Relaxed point defects in MoSi2N4 (P63/mmc)

Each is one defect in a periodic cell, named by the atoms that it adds and removes. Nearby atoms may have rearranged, and its site needn't be the most stable one. Unless it was free, the lattice is the bulk crystal's, which may come from another functional.

One interstitial N atom (Mo18N73Si36, charge +3), loosely relaxed in r2SCAN+rVV10:
127
Lattice="8.6762 0 0 4.3381 7.5139 0 0 0 19.6701" pbc="T T T"
Si 8.681 1.673 0.72
N 1.505 0.847 1.178
N 7.186 0.85 1.176
N 8.684 3.308 1.323
N 4.346 0.835 1.44
N 2.902 3.352 1.415
N 5.788 3.353 1.411
N 7.238 5.84 1.44
N 4.345 5.869 1.433
N 10.132 5.839 1.452
Si 2.889 1.679 1.865
Si 5.798 1.681 1.864
Si 4.343 4.189 1.897
Si 7.241 4.152 1.894
Si 10.122 4.151 1.9
Si 5.787 6.715 1.871
Si 8.681 6.675 1.916
Si 11.579 6.717 1.874
N 8.681 0.688 3.004
N 2.853 1.641 3.627
N 5.826 1.643 3.626
N 7.251 4.146 3.648
N 4.339 4.172 3.642
N 8.671 1.69 3.709
N 10.104 4.142 3.655
N 5.865 6.641 3.655
N 11.498 6.649 3.658
N 8.677 6.669 3.668
Mo 1.466 2.503 4.936
Mo 4.338 2.484 4.87
Mo 7.208 2.509 4.937
Mo 2.877 4.981 4.891
Mo 5.799 4.984 4.893
Mo 8.673 4.992 4.908
Mo 4.342 7.471 4.944
Mo 7.238 7.497 4.904
Mo 10.115 7.498 4.903
N 2.902 1.664 6.147
N 5.778 1.662 6.148
N 4.34 4.161 6.13
N 11.564 6.65 6.15
N 8.677 1.664 6.187
N 7.225 4.168 6.162
N 10.131 4.163 6.156
N 5.795 6.65 6.154
N 8.677 6.666 6.15
Si 2.899 1.661 7.905
Si 5.786 1.661 7.906
Si 8.681 1.663 7.932
Si 4.343 4.164 7.887
Si 7.234 4.166 7.918
Si 10.127 4.165 7.914
Si 5.792 6.669 7.916
Si 8.681 6.671 7.903
Si 11.571 6.669 7.913
N 1.457 0.826 8.384
N 4.345 0.828 8.375
N 7.233 0.825 8.384
N 2.902 3.333 8.371
N 5.788 3.333 8.374
N 8.684 3.338 8.39
N 4.345 5.834 8.37
N 7.239 5.838 8.383
N 10.128 5.837 8.377
N 2.9 1.681 11.323
N 5.792 1.68 11.323
N 8.684 1.681 11.325
N 4.346 4.186 11.32
N 7.239 4.187 11.323
N 10.13 4.187 11.323
N 5.793 6.691 11.323
N 8.684 6.69 11.322
N 11.575 6.691 11.323
Si 1.457 0.849 11.807
Si 4.348 0.848 11.806
Si 7.24 0.848 11.807
Si 2.902 3.353 11.802
Si 5.794 3.353 11.802
Si 8.687 3.354 11.807
Si 4.348 5.858 11.802
Si 7.241 5.858 11.806
Si 10.132 5.859 11.806
N 4.352 0.847 13.558
N 1.461 0.853 13.559
N 7.243 0.853 13.559
N 2.904 3.357 13.552
N 5.799 3.357 13.551
N 8.69 3.359 13.559
N 4.352 5.864 13.552
N 7.248 5.865 13.559
N 10.131 5.866 13.559
Mo 0.017 0.019 14.789
Mo 2.907 0.022 14.802
Mo 5.803 0.023 14.802
Mo 1.464 2.526 14.79
Mo 4.355 2.524 14.787
Mo 7.245 2.527 14.79
Mo 2.907 5.032 14.787
Mo 5.803 5.032 14.787
Mo 8.693 5.029 14.802
N 4.352 0.855 16.032
N 8.689 3.324 16.05
N 2.906 3.359 16.022
N 5.797 3.36 16.023
N 4.353 5.862 16.022
N 7.241 5.861 16.035
N 10.138 5.861 16.034
N 1.43 0.869 16.052
N 7.274 0.871 16.051
Si 1.503 0.822 17.763
Si 4.348 0.848 17.767
Si 7.192 0.823 17.762
Si 2.908 3.359 17.755
Si 5.787 3.359 17.755
Si 8.685 3.408 17.76
Si 4.348 5.852 17.753
Si 7.242 5.859 17.772
Si 10.129 5.86 17.77
N 2.905 1.689 18.255
N 5.786 1.689 18.254
N 4.345 4.188 18.253
N 7.233 4.186 18.265
N 10.134 4.187 18.263
N 5.788 6.685 18.261
N 8.684 6.692 18.264
N 11.579 6.685 18.258
N 8.683 1.685 18.473

One interstitial N atom (Mo18N73Si36, charge -1), loosely relaxed in r2SCAN+rVV10:
127
Lattice="8.6762 0 0 4.3381 7.5139 0 0 0 19.6701" pbc="T T T"
N 7.166 0.798 0.542
Si 8.729 1.699 0.981
N 1.602 0.874 1.255
N 8.789 3.453 1.255
N 2.99 3.394 1.406
N 5.897 3.389 1.423
N 4.438 5.915 1.421
N 7.33 5.9 1.449
N 4.485 0.896 1.462
N 10.25 5.938 1.46
Si 3 1.715 1.877
Si 6.054 1.69 1.89
Si 4.434 4.228 1.901
Si 7.341 4.212 1.902
Si 10.218 4.242 1.876
Si 8.786 6.741 1.923
Si 5.874 6.753 1.901
Si 11.722 6.899 1.887
N 7.956 1.252 2.483
N 2.885 1.665 3.621
N 4.363 4.185 3.641
N 7.271 4.157 3.648
N 10.118 4.165 3.62
N 5.792 6.718 3.648
N 8.495 1.561 3.714
N 5.794 1.681 3.678
N 8.7 6.689 3.665
N 11.586 6.676 3.677
Mo 2.896 0.003 4.892
Mo 4.329 2.499 4.883
Mo 10.091 2.483 4.855
Mo 2.886 4.998 4.883
Mo 5.801 5.015 4.884
Mo 8.685 5.006 4.892
Mo 10.123 7.51 4.916
Mo 7.19 2.502 4.962
Mo 4.318 7.473 4.961
N 2.871 1.671 6.124
N 4.343 4.174 6.128
N 10.116 4.15 6.124
N 5.75 1.665 6.171
N 8.663 1.658 6.162
N 7.234 4.199 6.156
N 11.55 6.646 6.171
N 5.81 6.665 6.156
N 8.672 6.673 6.151
Si 2.884 1.666 7.86
Si 5.773 1.666 7.896
Si 8.671 1.664 7.888
Si 4.338 4.172 7.861
Si 7.229 4.176 7.885
Si 10.117 4.166 7.86
Si 5.788 6.673 7.885
Si 8.67 6.673 7.882
Si 11.561 6.668 7.896
N 1.446 0.833 8.377
N 4.326 0.832 8.38
N 7.224 0.829 8.385
N 2.893 3.338 8.356
N 5.782 3.341 8.378
N 8.676 3.338 8.377
N 4.341 5.839 8.378
N 7.232 5.843 8.399
N 10.115 5.832 8.38
N 2.875 1.661 11.348
N 5.769 1.661 11.346
N 4.323 4.168 11.344
N 7.215 4.167 11.343
N 10.104 4.168 11.348
N 5.767 6.674 11.344
N 8.661 6.673 11.341
N 11.551 6.674 11.346
N 8.658 1.662 11.351
Si 1.43 0.829 11.844
Si 4.325 0.828 11.841
Si 7.215 0.829 11.848
Si 2.877 3.334 11.832
Si 5.771 3.333 11.838
Si 8.661 3.334 11.844
Si 4.323 5.84 11.838
Si 7.217 5.84 11.828
Si 10.107 5.84 11.841
N 1.427 0.834 13.577
N 4.332 0.829 13.573
N 7.218 0.832 13.584
N 2.879 3.335 13.564
N 5.777 3.329 13.568
N 8.661 3.33 13.577
N 4.321 5.849 13.569
N 7.223 5.844 13.562
N 10.111 5.849 13.573
Mo 5.79 0.009 14.844
Mo 8.648 0.009 14.839
Mo 4.328 2.503 14.806
Mo 7.219 2.481 14.839
Mo 10.111 2.504 14.814
Mo 5.778 5.011 14.8
Mo 8.664 5.005 14.813
Mo 11.556 5.006 14.806
Mo 7.216 7.511 14.813
N 4.317 0.833 16.046
N 2.885 3.339 16.048
N 5.769 3.347 16.04
N 4.332 5.833 16.04
N 10.107 5.833 16.046
N 1.416 0.847 16.071
N 7.235 0.841 16.147
N 8.667 3.314 16.071
N 7.218 5.84 16.053
Si 1.453 0.826 17.788
Si 4.316 0.835 17.769
Si 2.888 3.34 17.782
Si 5.762 3.338 17.762
Si 8.67 3.353 17.789
Si 4.324 5.83 17.762
Si 7.219 5.84 17.789
Si 10.109 5.828 17.769
N 2.879 1.67 18.26
N 5.693 1.708 18.256
N 4.33 4.172 18.259
N 7.213 4.164 18.264
N 10.114 4.166 18.26
N 11.554 6.583 18.254
N 5.765 6.672 18.264
N 8.666 6.675 18.262
Si 7.155 0.794 18.367
N 8.738 1.707 18.475

One interstitial N atom (Mo18N73Si36, charge -3), loosely relaxed in r2SCAN+rVV10:
127
Lattice="8.6762 0 0 4.3381 7.5139 0 0 0 19.6701" pbc="T T T"
N 8.004 0.367 0.292
Si 8.513 1.581 1.535
N 8.609 3.364 1.471
N 10.075 5.915 1.497
N 1.442 0.865 1.599
N 4.246 0.911 1.623
N 2.828 3.392 1.589
N 5.679 3.406 1.616
N 4.323 5.856 1.629
N 7.205 5.869 1.577
Si 11.564 6.885 1.712
Si 10.045 4.229 2.026
N 7.013 1.026 2.136
Si 2.801 1.73 2.12
Si 4.253 4.242 2.118
Si 7.174 4.183 2.055
Si 5.751 6.709 2.07
Si 8.642 6.736 2.057
Si 5.607 1.79 2.236
N 2.82 1.73 3.845
N 8.633 1.727 3.835
N 4.254 4.204 3.843
N 7.168 4.197 3.791
N 10.032 4.225 3.769
N 5.733 6.72 3.803
N 8.619 6.728 3.795
N 11.498 6.707 3.781
N 5.601 1.778 3.939
Mo 8.596 0.055 5.023
Mo 5.715 5.05 5.048
Mo 8.605 5.053 5.032
Mo 11.491 5.075 5.039
Mo 2.823 0.039 5.052
Mo 5.719 0.042 5.052
Mo 7.169 2.54 5.062
Mo 10.029 2.545 5.055
Mo 4.227 2.568 5.129
N 2.793 1.696 6.322
N 5.714 1.712 6.327
N 8.605 1.705 6.308
N 7.172 4.22 6.29
N 10.042 4.229 6.283
N 4.262 4.251 6.315
N 5.716 6.721 6.287
N 8.611 6.714 6.29
N 11.503 6.729 6.291
Si 2.835 1.702 8.029
Si 5.732 1.706 8.032
Si 8.624 1.703 8.02
Si 4.286 4.218 8.023
Si 7.18 4.211 8.004
Si 10.07 4.212 7.995
Si 5.732 6.715 8.002
Si 8.626 6.715 8.004
Si 11.519 6.718 8.005
N 1.393 0.865 8.528
N 4.286 0.867 8.524
N 7.182 0.87 8.53
N 2.841 3.379 8.514
N 5.737 3.383 8.52
N 8.629 3.378 8.51
N 4.291 5.889 8.52
N 7.182 5.881 8.507
N 10.075 5.882 8.506
N 5.834 1.632 11.147
N 8.733 1.631 11.143
N 11.623 6.635 11.143
N 2.945 1.63 11.155
N 4.391 4.134 11.156
N 7.281 4.134 11.156
N 10.176 4.133 11.152
N 5.836 6.64 11.156
N 8.729 6.64 11.156
Si 1.502 0.796 11.642
Si 4.394 0.797 11.645
Si 7.287 0.794 11.615
Si 2.948 3.3 11.641
Si 5.839 3.299 11.646
Si 8.733 3.299 11.636
Si 4.393 5.805 11.642
Si 7.284 5.806 11.637
Si 10.18 5.805 11.635
N 7.309 0.785 13.332
N 1.524 0.789 13.362
N 4.417 0.793 13.365
N 2.971 3.289 13.363
N 5.854 3.285 13.366
N 8.753 3.286 13.353
N 4.412 5.792 13.362
N 7.299 5.802 13.357
N 10.203 5.797 13.352
Mo 7.311 2.43 14.597
Mo 1.528 2.456 14.601
Mo 4.42 2.453 14.614
Mo 2.972 4.957 14.6
Mo 5.868 4.956 14.606
Mo 8.747 4.964 14.58
Mo 4.402 7.474 14.603
Mo 7.315 7.464 14.605
Mo 10.223 7.475 14.597
N 1.535 0.784 15.837
N 7.316 0.781 15.784
N 2.973 3.288 15.85
N 8.755 3.304 15.814
N 4.424 5.783 15.836
N 7.317 5.791 15.843
N 10.186 5.785 15.813
N 4.443 0.786 15.861
N 5.873 3.266 15.861
Si 8.765 3.284 17.533
Si 10.201 5.773 17.534
Si 1.539 0.784 17.567
Si 4.474 0.772 17.598
Si 5.896 3.234 17.599
Si 2.987 3.273 17.591
Si 4.418 5.771 17.568
Si 7.31 5.785 17.582
N 8.817 1.664 17.993
N 10.204 4.11 18.037
N 11.63 6.53 17.985
N 5.865 6.618 18.048
N 3.002 1.599 18.061
N 4.443 4.092 18.062
N 7.324 4.112 18.06
N 8.763 6.606 18.06
N 5.897 1.589 18.162
Si 7.429 0.699 18.461

One interstitial N atom (Mo18N73Si36, charge +2, atomic moments summing to 0.8 μB), loosely relaxed in r2SCAN+rVV10:
127
Lattice="8.6762 0 0 4.3381 7.5139 0 0 0 19.6701" pbc="T T T"
Si 8.683 1.665 0.722
N 1.511 0.842 1.172
N 7.182 0.843 1.173
N 8.685 3.305 1.327
N 4.347 0.832 1.443
N 2.903 3.35 1.42
N 5.788 3.35 1.416
N 7.239 5.836 1.445
N 4.346 5.868 1.436
N 10.131 5.836 1.454
Si 2.887 1.674 1.867
Si 5.801 1.675 1.866
Si 7.242 4.148 1.9
Si 10.121 4.147 1.905
Si 4.344 4.187 1.903
Si 5.787 6.714 1.877
Si 8.682 6.673 1.919
Si 11.578 6.714 1.879
N 8.685 0.734 3.006
N 2.856 1.638 3.628
N 5.825 1.638 3.628
N 4.339 4.17 3.646
N 8.676 1.735 3.74
N 7.251 4.146 3.653
N 10.104 4.144 3.658
N 5.854 6.635 3.661
N 11.506 6.637 3.661
N 8.677 6.667 3.671
Mo 1.468 2.503 4.941
Mo 4.34 2.483 4.872
Mo 7.205 2.509 4.941
Mo 5.799 4.981 4.895
Mo 8.675 4.994 4.912
Mo 11.551 4.984 4.894
Mo 4.341 7.473 4.939
Mo 7.236 7.494 4.906
Mo 10.117 7.491 4.904
N 5.774 1.655 6.15
N 4.339 4.159 6.132
N 2.907 1.658 6.15
N 8.677 1.663 6.192
N 7.226 4.17 6.165
N 10.127 4.167 6.161
N 5.796 6.648 6.155
N 11.563 6.649 6.152
N 8.677 6.667 6.154
Si 2.899 1.659 7.905
Si 5.786 1.659 7.905
Si 8.68 1.661 7.934
Si 4.343 4.162 7.886
Si 7.234 4.166 7.918
Si 10.127 4.165 7.915
Si 5.791 6.668 7.915
Si 8.68 6.67 7.905
Si 11.571 6.668 7.913
N 1.458 0.825 8.386
N 4.345 0.827 8.378
N 7.232 0.824 8.386
N 2.901 3.332 8.373
N 5.788 3.331 8.374
N 8.683 3.337 8.393
N 4.345 5.833 8.371
N 7.238 5.838 8.384
N 10.128 5.838 8.38
N 2.901 1.681 11.314
N 5.792 1.681 11.314
N 8.685 1.682 11.316
N 4.346 4.187 11.311
N 7.239 4.188 11.314
N 10.13 4.188 11.314
N 5.793 6.692 11.314
N 8.685 6.691 11.313
N 11.576 6.692 11.314
Si 1.457 0.849 11.806
Si 4.349 0.848 11.804
Si 7.24 0.849 11.806
Si 2.903 3.354 11.801
Si 5.795 3.354 11.801
Si 8.687 3.355 11.806
Si 4.349 5.859 11.801
Si 7.242 5.859 11.805
Si 10.132 5.859 11.805
N 4.352 0.848 13.548
N 1.461 0.854 13.548
N 7.243 0.854 13.548
N 2.903 3.357 13.541
N 5.799 3.358 13.541
N 8.69 3.36 13.549
N 4.352 5.866 13.541
N 7.248 5.866 13.548
N 10.131 5.866 13.548
Mo 0.015 0.02 14.788
Mo 2.907 0.022 14.8
Mo 5.8 0.021 14.8
Mo 1.461 2.525 14.789
Mo 4.353 2.526 14.785
Mo 7.245 2.526 14.788
Mo 2.907 5.03 14.784
Mo 5.8 5.03 14.784
Mo 8.692 5.03 14.8
N 4.352 0.857 16.035
N 2.905 3.361 16.026
N 5.798 3.361 16.027
N 4.352 5.863 16.025
N 7.24 5.861 16.039
N 10.139 5.861 16.038
N 1.429 0.87 16.056
N 7.274 0.872 16.056
N 8.689 3.324 16.056
Si 2.908 3.36 17.75
Si 4.348 5.852 17.748
Si 1.505 0.822 17.761
Si 4.348 0.849 17.763
Si 7.191 0.824 17.76
Si 5.787 3.361 17.75
Si 8.685 3.41 17.759
Si 7.243 5.86 17.767
Si 10.129 5.861 17.766
N 2.905 1.69 18.256
N 5.785 1.691 18.256
N 4.345 4.189 18.256
N 7.233 4.187 18.269
N 10.134 4.188 18.267
N 5.789 6.685 18.263
N 8.684 6.693 18.266
N 11.579 6.686 18.26
N 8.683 1.685 18.481

One interstitial N atom (Mo18N73Si36, charge -2, atomic moments summing to 0.7 μB), loosely relaxed in r2SCAN+rVV10:
127
Lattice="8.6762 0 0 4.3381 7.5139 0 0 0 19.6701" pbc="T T T"
N 7.885 0.467 0.438
N 8.603 3.359 1.481
N 7.2 5.86 1.532
N 10.068 5.899 1.482
N 1.441 0.846 1.572
N 4.227 0.897 1.559
N 2.821 3.383 1.551
N 5.674 3.407 1.561
N 4.322 5.851 1.584
Si 8.547 1.613 1.801
Si 11.546 6.817 1.82
Si 7.168 4.186 2.013
Si 10.039 4.22 1.992
Si 5.755 6.696 2.024
Si 8.632 6.725 2.012
N 6.944 0.999 2.081
Si 2.794 1.718 2.065
Si 4.246 4.235 2.065
Si 5.541 1.809 2.167
N 8.637 1.706 3.721
N 7.159 4.196 3.75
N 10.038 4.217 3.736
N 8.615 6.721 3.75
N 11.504 6.683 3.723
N 2.829 1.719 3.794
N 4.257 4.196 3.793
N 5.737 6.701 3.762
N 5.609 1.764 3.871
Mo 2.826 0.032 5.007
Mo 5.716 0.034 5.003
Mo 8.605 0.031 4.97
Mo 7.161 2.536 5.003
Mo 10.042 2.538 4.991
Mo 5.714 5.038 5.007
Mo 8.604 5.044 4.988
Mo 11.494 5.052 4.992
Mo 4.233 2.557 5.073
N 8.607 1.695 6.23
N 7.172 4.207 6.239
N 10.044 4.214 6.233
N 5.718 6.711 6.238
N 8.614 6.706 6.241
N 11.505 6.717 6.232
N 2.797 1.693 6.268
N 5.717 1.703 6.27
N 4.263 4.235 6.268
Si 2.834 1.696 7.987
Si 5.733 1.699 7.987
Si 8.624 1.695 7.958
Si 4.285 4.209 7.988
Si 7.18 4.202 7.964
Si 10.07 4.203 7.956
Si 5.731 6.708 7.964
Si 8.626 6.707 7.965
Si 11.519 6.71 7.96
N 1.39 0.861 8.467
N 4.286 0.862 8.468
N 7.185 0.863 8.464
N 2.839 3.371 8.465
N 5.737 3.374 8.468
N 8.628 3.366 8.45
N 4.289 5.881 8.467
N 7.181 5.873 8.453
N 10.076 5.874 8.451
N 2.952 1.632 11.18
N 5.84 1.634 11.172
N 8.739 1.634 11.17
N 4.398 4.136 11.181
N 7.288 4.137 11.183
N 10.182 4.136 11.178
N 5.843 6.642 11.181
N 8.735 6.642 11.182
N 11.628 6.638 11.169
Si 1.508 0.799 11.678
Si 4.4 0.799 11.681
Si 7.293 0.798 11.652
Si 2.954 3.303 11.676
Si 5.846 3.302 11.681
Si 8.739 3.302 11.675
Si 4.399 5.808 11.677
Si 7.291 5.808 11.675
Si 10.186 5.807 11.674
N 1.528 0.794 13.399
N 4.421 0.799 13.402
N 7.312 0.793 13.37
N 2.975 3.296 13.399
N 5.861 3.293 13.402
N 8.757 3.295 13.394
N 4.417 5.799 13.399
N 7.306 5.806 13.398
N 10.206 5.803 13.393
Mo 7.315 2.435 14.639
Mo 1.531 2.463 14.639
Mo 4.426 2.461 14.65
Mo 2.977 4.965 14.639
Mo 5.872 4.963 14.646
Mo 8.754 4.971 14.629
Mo 4.403 7.483 14.64
Mo 7.32 7.47 14.645
Mo 10.229 7.484 14.637
N 7.318 0.789 15.83
N 1.534 0.792 15.875
N 4.447 0.796 15.899
N 2.978 3.296 15.885
N 5.876 3.274 15.9
N 8.76 3.303 15.864
N 4.424 5.796 15.876
N 7.318 5.8 15.887
N 10.201 5.799 15.865
Si 1.543 0.793 17.6
Si 4.468 0.783 17.632
Si 2.989 3.286 17.624
Si 5.896 3.255 17.633
Si 8.77 3.289 17.585
Si 4.425 5.786 17.601
Si 7.317 5.796 17.623
Si 10.215 5.792 17.586
N 3.001 1.612 18.1
N 8.818 1.658 18.072
N 4.443 4.109 18.102
N 7.327 4.121 18.108
N 10.211 4.123 18.086
N 5.867 6.631 18.101
N 8.77 6.621 18.108
N 11.649 6.561 18.075
N 5.887 1.609 18.214
Si 7.4 0.739 18.502

One interstitial Si atom (Mo18N72Si37, charge +4), loosely relaxed in r2SCAN+rVV10:
127
Lattice="8.6762 0 0 4.3381 7.5139 0 0 0 19.6701" pbc="T T T"
Si 5.904 6.715 0.662
Si 11.441 6.715 0.657
N 1.429 0.831 1.274
N 7.24 0.831 1.27
N 7.231 5.876 1.311
N 10.117 5.877 1.313
N 4.333 5.991 1.28
N 4.334 0.85 1.395
N 2.89 3.36 1.412
N 5.78 3.361 1.407
N 8.672 3.419 1.398
Si 8.67 1.76 1.746
Si 2.892 1.671 1.913
Si 5.771 1.671 1.911
Si 4.333 4.161 1.928
Si 7.2 4.224 1.921
Si 10.142 4.223 1.921
Si 8.671 6.71 1.92
Si 4.329 7.063 2.828
N 8.664 1.497 3.502
N 2.86 1.63 3.628
N 5.796 1.631 3.628
N 4.328 4.213 3.637
N 7.216 4.183 3.643
N 10.119 4.181 3.645
N 8.665 6.651 3.635
N 5.698 6.649 3.741
N 11.636 6.652 3.742
Mo 1.432 2.47 4.871
Mo 4.326 2.478 4.871
Mo 7.219 2.474 4.872
Mo 2.883 4.981 4.932
Mo 5.767 4.977 4.936
Mo 8.666 4.985 4.894
Mo 7.2 7.486 4.902
Mo 10.126 7.485 4.903
Mo 4.328 7.49 5.13
N 2.878 1.649 6.126
N 5.777 1.651 6.127
N 7.229 4.136 6.142
N 10.103 4.135 6.141
N 8.664 6.656 6.135
N 8.665 1.699 6.178
N 4.327 4.131 6.155
N 5.794 6.632 6.233
N 11.534 6.635 6.232
Si 2.882 1.65 7.893
Si 5.777 1.651 7.893
Si 8.668 1.662 7.942
Si 4.33 4.149 7.915
Si 7.226 4.152 7.908
Si 10.109 4.152 7.907
Si 8.667 6.654 7.9
Si 5.784 6.651 7.98
Si 11.552 6.652 7.979
N 1.442 0.823 8.395
N 4.332 0.817 8.35
N 7.221 0.824 8.394
N 2.882 3.318 8.367
N 5.781 3.318 8.369
N 8.67 3.329 8.399
N 4.331 5.814 8.419
N 7.238 5.816 8.402
N 10.101 5.816 8.401
N 2.9 1.684 11.336
N 5.792 1.684 11.336
N 8.684 1.684 11.337
N 4.346 4.186 11.342
N 7.238 4.186 11.341
N 10.13 4.186 11.341
N 5.792 6.691 11.338
N 8.684 6.691 11.34
N 11.576 6.691 11.339
Si 1.456 0.851 11.81
Si 4.348 0.85 11.807
Si 7.239 0.851 11.81
Si 2.901 3.354 11.813
Si 5.795 3.354 11.813
Si 8.686 3.355 11.814
Si 4.348 5.857 11.815
Si 7.241 5.857 11.813
Si 10.131 5.857 11.814
N 1.457 0.857 13.564
N 4.35 0.854 13.559
N 7.244 0.856 13.564
N 2.901 3.362 13.569
N 5.8 3.363 13.569
N 8.688 3.361 13.575
N 4.351 5.861 13.571
N 7.244 5.855 13.57
N 10.135 5.856 13.571
Mo 0.014 0.022 14.798
Mo 2.905 0.02 14.797
Mo 5.795 0.023 14.797
Mo 1.461 2.526 14.815
Mo 4.353 2.525 14.803
Mo 7.242 2.525 14.815
Mo 2.908 5.027 14.814
Mo 5.796 5.03 14.813
Mo 8.69 5.029 14.822
N 4.349 0.853 16.038
N 1.456 0.818 16.059
N 7.242 0.818 16.059
N 2.912 3.358 16.057
N 5.788 3.359 16.058
N 8.687 3.353 16.063
N 4.349 5.905 16.094
N 7.212 5.883 16.065
N 10.164 5.885 16.063
Si 1.459 0.918 17.742
Si 4.343 0.857 17.749
Si 7.226 0.92 17.742
Si 7.293 5.82 17.75
Si 10.07 5.82 17.746
Si 2.897 3.351 17.773
Si 5.792 3.352 17.774
Si 8.682 3.359 17.782
Si 4.345 5.804 17.761
N 2.899 1.681 18.289
N 5.782 1.681 18.291
N 8.68 1.678 18.3
N 4.342 4.189 18.32
N 7.231 4.185 18.296
N 10.129 4.185 18.293
N 8.68 6.699 18.283
N 5.8 6.693 18.489
N 11.559 6.693 18.483

One interstitial Si atom (Mo18N72Si37, charge +3, atomic moments summing to 0.6 μB), loosely relaxed in r2SCAN+rVV10:
127
Lattice="8.6762 0 0 4.3381 7.5139 0 0 0 19.6701" pbc="T T T"
Si 5.927 6.708 0.685
Si 11.422 6.708 0.683
N 1.505 0.853 1.184
N 7.169 0.854 1.18
N 4.335 5.918 1.229
N 7.252 5.83 1.303
N 10.101 5.83 1.304
N 4.337 0.827 1.387
N 2.896 3.347 1.402
N 5.779 3.347 1.398
N 8.676 3.307 1.445
Si 8.673 1.587 1.86
Si 2.897 1.657 1.888
Si 5.774 1.657 1.886
Si 4.337 4.141 1.907
Si 7.225 4.167 1.92
Si 10.124 4.166 1.92
Si 8.674 6.689 1.916
Si 4.332 6.915 2.803
N 2.853 1.648 3.617
N 5.809 1.649 3.616
N 8.666 1.632 3.644
N 4.332 4.234 3.624
N 7.215 4.198 3.649
N 10.124 4.198 3.65
N 8.669 6.661 3.633
N 5.715 6.658 3.74
N 11.624 6.661 3.738
Mo 4.328 2.495 4.867
Mo 7.223 2.508 4.896
Mo 10.112 2.508 4.895
Mo 5.775 4.999 4.942
Mo 8.667 5.009 4.898
Mo 11.561 4.999 4.94
Mo 7.21 7.505 4.899
Mo 10.124 7.506 4.899
Mo 8.666 0.022 5.11
N 2.889 1.665 6.125
N 5.772 1.667 6.125
N 8.668 6.68 6.136
N 8.67 1.73 6.195
N 4.331 4.149 6.152
N 7.231 4.168 6.155
N 10.106 4.169 6.153
N 5.806 6.665 6.22
N 11.529 6.664 6.219
Si 2.887 1.671 7.883
Si 5.78 1.671 7.883
Si 8.672 1.685 7.944
Si 4.333 4.17 7.903
Si 7.229 4.176 7.908
Si 10.113 4.175 7.907
Si 8.671 6.677 7.894
Si 5.787 6.676 7.958
Si 11.555 6.676 7.958
N 1.448 0.845 8.4
N 4.335 0.838 8.359
N 7.223 0.845 8.398
N 2.887 3.338 8.373
N 5.783 3.338 8.373
N 8.673 3.354 8.413
N 4.335 5.837 8.41
N 7.24 5.841 8.407
N 10.107 5.841 8.406
N 2.896 1.682 11.341
N 5.788 1.682 11.341
N 8.68 1.681 11.343
N 4.342 4.185 11.347
N 7.235 4.184 11.345
N 10.126 4.184 11.345
N 5.788 6.689 11.345
N 8.68 6.688 11.345
N 11.572 6.689 11.345
Si 1.452 0.849 11.814
Si 4.344 0.848 11.809
Si 7.236 0.849 11.814
Si 2.897 3.352 11.816
Si 5.791 3.352 11.816
Si 8.682 3.352 11.818
Si 4.344 5.856 11.819
Si 7.237 5.855 11.816
Si 10.127 5.854 11.816
N 1.453 0.851 13.567
N 4.347 0.851 13.56
N 7.24 0.852 13.567
N 2.896 3.358 13.57
N 5.797 3.358 13.57
N 8.685 3.357 13.576
N 4.348 5.859 13.573
N 7.238 5.851 13.571
N 10.132 5.851 13.571
Mo 2.903 0.015 14.797
Mo 5.792 0.015 14.797
Mo 8.685 0.018 14.802
Mo 1.456 2.519 14.814
Mo 4.347 2.523 14.802
Mo 7.24 2.52 14.814
Mo 2.907 5.024 14.812
Mo 5.791 5.024 14.811
Mo 8.686 5.025 14.818
N 4.346 0.847 16.034
N 1.455 0.812 16.062
N 7.235 0.813 16.062
N 2.906 3.355 16.055
N 5.786 3.355 16.056
N 8.684 3.35 16.064
N 4.346 5.899 16.096
N 7.209 5.876 16.065
N 10.16 5.877 16.063
Si 4.341 0.85 17.747
Si 1.458 0.905 17.757
Si 7.222 0.905 17.756
Si 2.895 3.343 17.775
Si 5.788 3.343 17.776
Si 8.68 3.345 17.79
Si 4.341 5.8 17.772
Si 7.286 5.813 17.756
Si 10.073 5.814 17.753
N 2.903 1.676 18.272
N 5.775 1.676 18.274
N 8.677 1.667 18.285
N 4.339 4.179 18.307
N 7.229 4.175 18.289
N 10.126 4.176 18.286
N 8.678 6.692 18.275
N 5.801 6.681 18.483
N 11.553 6.681 18.482
